Relaxed surfaces of ThMn4Al8 (I4/mmm)

Miller indices refer to the conventional cell with roughly a = 8.9 Å, c = 5.0 Å. A slab's termination, or an adsorbate's site, needn't be the most stable one. Unless it was free, the lattice is the bulk crystal's, which may come from another functional.

A (111) slab (96 Al, 48 Mn and 12 Th atoms), relaxed in r2SCAN:
156
Lattice="10.3588 0 0 -5.0775 20.0857 0 0 0 27.5994" pbc="T T F"
Th -2.439 18.03 7.979
Al 2.307 3.321 8.567
Al 5.164 7.001 8.562
Al -0.227 13.353 8.559
Al 2.641 17.023 8.565
Mn 3.945 0.94 8.716
Al 6.519 1.124 8.695
Al 8.355 3.448 8.693
Mn 2.757 5.919 8.716
Mn 7.752 5.941 8.711
Mn 1.429 11.114 8.71
Al 4.001 11.13 8.687
Al 5.802 13.476 8.689
Mn 0.155 16.013 8.667
Mn 5.334 16.022 8.714
Mn 9.127 0.956 8.769
Mn 6.618 10.982 8.792
Al 1.352 0.692 8.922
Al 7.472 8.555 8.932
Al -1.175 10.74 8.929
Al 4.945 18.6 8.922
Al 0.117 5.254 9.171
Al 2.759 8.642 9.169
Al -2.397 15.207 9.154
Al 0.307 18.684 9.156
Th 2.74 14.007 9.747
Th 5.261 3.959 9.756
Al 0.114 2.736 10.393
Al 5.197 9.256 10.407
Al -2.407 12.767 10.405
Al 2.67 19.296 10.392
Al -1.166 7.203 10.629
Al 0.557 9.408 10.626
Mn -1.157 17.031 10.748
Al -3.726 17.218 10.714
Al -1.972 19.478 10.715
Mn 2.698 1.947 10.805
Mn 7.86 1.938 10.789
Mn 1.411 6.969 10.777
Mn 6.594 6.953 10.811
Mn 0.162 11.988 10.81
Mn 5.342 11.979 10.782
Mn 4.058 16.986 10.805
Al 2.262 4.522 10.947
Al 3.992 6.734 10.949
Al -0.262 14.573 10.94
Al 1.446 16.775 10.938
Al 5.272 1.176 11.194
Al 7.964 4.641 11.198
Al 2.74 11.225 11.192
Al 5.436 14.68 11.19
Th -4.987 20.016 11.845
Th -2.445 9.971 11.851
Al 0.025 5.266 12.377
Al 2.726 8.726 12.379
Al -2.506 15.297 12.394
Al 0.19 18.769 12.393
Al 4.015 3.142 12.709
Al 5.754 5.374 12.709
Al 1.482 13.192 12.693
Al 3.217 15.421 12.695
Mn 1.422 2.938 12.816
Mn 6.598 2.922 12.814
Mn 5.325 7.941 12.822
Mn 0.144 7.955 12.772
Mn -1.108 12.979 12.816
Mn 4.066 12.972 12.797
Mn -2.39 17.993 12.799
Mn 2.781 17.982 12.812
Al 7.41 0.453 12.888
Al 9.189 2.743 12.888
Al 4.884 10.501 12.888
Al 6.664 12.781 12.888
Al 2.809 0.61 13.194
Al 7.93 7.154 13.169
Al 0.294 10.649 13.164
Al 5.373 17.208 13.188
Th 2.742 5.931 13.8
Th 0.204 15.973 13.8
Al 5.191 1.212 14.436
Al 7.914 4.707 14.43
Al 2.676 11.251 14.406
Al 5.393 14.738 14.411
Al 0.601 1.36 14.711
Al 6.655 9.118 14.712
Al -1.925 11.408 14.711
Al 4.102 19.165 14.711
Mn 0.16 3.92 14.778
Mn 5.341 3.906 14.827
Mn -1.113 8.939 14.786
Mn 4.063 8.923 14.783
Mn -2.374 13.965 14.787
Mn 2.797 13.954 14.801
Mn -3.659 18.975 14.802
Mn 1.516 18.968 14.783
Al -0.269 6.487 14.891
Al 1.47 8.719 14.89
Al -2.81 16.526 14.905
Al -1.075 18.755 14.906
Al 2.759 3.135 15.221
Al 5.46 6.595 15.222
Al 0.217 13.178 15.207
Al 2.914 16.65 15.206
Th 7.93 1.89 15.749
Th 5.395 11.931 15.755
Al 2.745 0.636 16.407
Al 7.88 7.22 16.402
Al 0.213 10.685 16.405
Al 5.33 17.267 16.41
Al 1.493 5.127 16.651
Al 3.223 7.339 16.653
Al -1.038 15.172 16.662
Al 0.67 17.374 16.659
Mn -1.109 4.908 16.788
Mn 4.074 4.892 16.823
Mn -2.375 9.923 16.811
Mn 2.787 9.914 16.794
Mn -3.651 14.961 16.795
Mn -4.935 19.968 16.817
Mn 0.245 19.959 16.79
Al 2.379 12.469 16.885
Al 4.134 14.729 16.885
Mn 1.564 14.916 16.851
Al 4.928 2.453 16.973
Al 6.651 4.658 16.971
Al 0.288 2.605 17.192
Al 5.371 9.125 17.207
Al -2.263 12.651 17.208
Al 2.815 19.18 17.195
Th 0.224 7.902 17.844
Th -2.333 17.94 17.852
Al 2.726 3.219 18.43
Al 5.368 6.608 18.428
Al 0.101 13.262 18.444
Al 2.804 16.74 18.445
Al 6.66 1.122 18.671
Al 8.372 3.306 18.668
Al 4.133 11.169 18.677
Al 5.821 13.346 18.678
Mn 9.225 0.879 18.808
Mn 6.717 10.905 18.83
Al 1.484 0.731 18.913
Mn 4.056 0.747 18.889
Mn 2.728 5.941 18.883
Mn 8.092 5.92 18.888
Al 7.488 8.413 18.906
Al -1.034 10.737 18.905
Mn 1.54 10.921 18.884
Mn 0.252 15.934 18.933
Mn 5.433 15.924 18.885
Al 4.964 18.47 18.91
Al 0.321 4.86 19.038
Al 3.178 8.54 19.033
Al -2.234 14.924 19.035
Al 0.635 18.593 19.04
Th 2.847 13.917 19.62
